Relaxed structures from a DFT study of gaseous Ga(allyl)3; name: tris(allyl)gallium

They can include metastable forms and fragments. An ion may have rearranged or come apart. Learned potentials proposed many of the starting structures.

The neutral form of Ga(allyl)3 (9 C, 1 Ga and 15 H atoms, singlet), relaxed in ωB97X-D3(BJ):
25
pbc="F F F"
Ga -0.353 -0.193 0.154
C -2.097 -0.266 1.091
C -1.746 -1.199 2.211
C -1.153 -0.854 3.363
H -2.371 0.732 1.462
H -2.909 -0.66 0.465
H -1.924 -2.267 2.024
H -0.944 0.195 3.606
H -0.879 -1.604 4.111
C 0.139 -1.566 -1.187
C -0.65 -0.882 -2.264
C -0.331 0.307 -2.807
H 1.22 -1.546 -1.382
H -0.198 -2.592 -0.996
H -1.614 -1.333 -2.536
H -0.983 0.79 -3.54
H 0.617 0.803 -2.567
C 2.759 1.799 -1.062
C 2.253 1.084 -0.051
C 0.912 1.273 0.58
H 2.209 2.643 -1.495
H 3.741 1.573 -1.486
H 2.855 0.254 0.345
H 0.993 1.28 1.681
H 0.455 2.23 0.282

The cation of Ga(allyl)3 (9 C, 1 Ga and 15 H atoms, charge +1, doublet), relaxed in ωB97X-D3(BJ):
25
pbc="F F F"
Ga -0.753 -0.183 0.981
C -0.843 -1.643 -0.333
C 0.118 -1.504 -1.461
C -0.224 -1.319 -2.748
H -0.62 -2.542 0.267
H -1.883 -1.723 -0.686
H 1.183 -1.577 -1.208
H 0.536 -1.256 -3.532
H -1.273 -1.283 -3.062
C -1.033 1.785 0.15
C 0.025 1.779 -0.789
C -0.129 1.475 -2.135
H -0.896 2.353 1.077
H -2.062 1.74 -0.232
H 1.034 2.013 -0.428
H 0.722 1.504 -2.818
H -1.122 1.308 -2.56
C -0.327 -0.041 2.883
C 1.066 0.32 2.451
C 1.866 -0.511 1.749
H -0.829 0.729 3.478
H -0.397 -1.024 3.368
H 1.389 1.36 2.592
H 2.844 -0.189 1.382
H 1.611 -1.57 1.613

The anion of Ga(allyl)3 (9 C, 1 Ga and 15 H atoms, charge -1, doublet), relaxed in ωB97X-D3(BJ):
25
pbc="F F F"
Ga 0.247 -1.133 0.291
C -1.7 -1.043 0.973
C -1.75 -0.963 2.447
C -1.922 0.138 3.204
H -2.144 -0.151 0.498
H -2.211 -1.946 0.597
H -1.56 -1.908 2.976
H -1.867 0.094 4.297
H -2.095 1.12 2.748
C 0.209 -1.336 -1.763
C -0.812 -0.402 -2.277
C -0.622 0.842 -2.761
H 1.221 -1.097 -2.126
H -0.034 -2.384 -2
H -1.854 -0.744 -2.184
H -1.467 1.481 -3.039
H 0.385 1.263 -2.867
C 3.1 1.268 -0.716
C 2.521 0.733 0.376
C 1.083 0.694 0.709
H 2.508 1.794 -1.475
H 4.178 1.179 -0.893
H 3.182 0.209 1.084
H 0.902 0.867 1.782
H 0.502 1.424 0.118
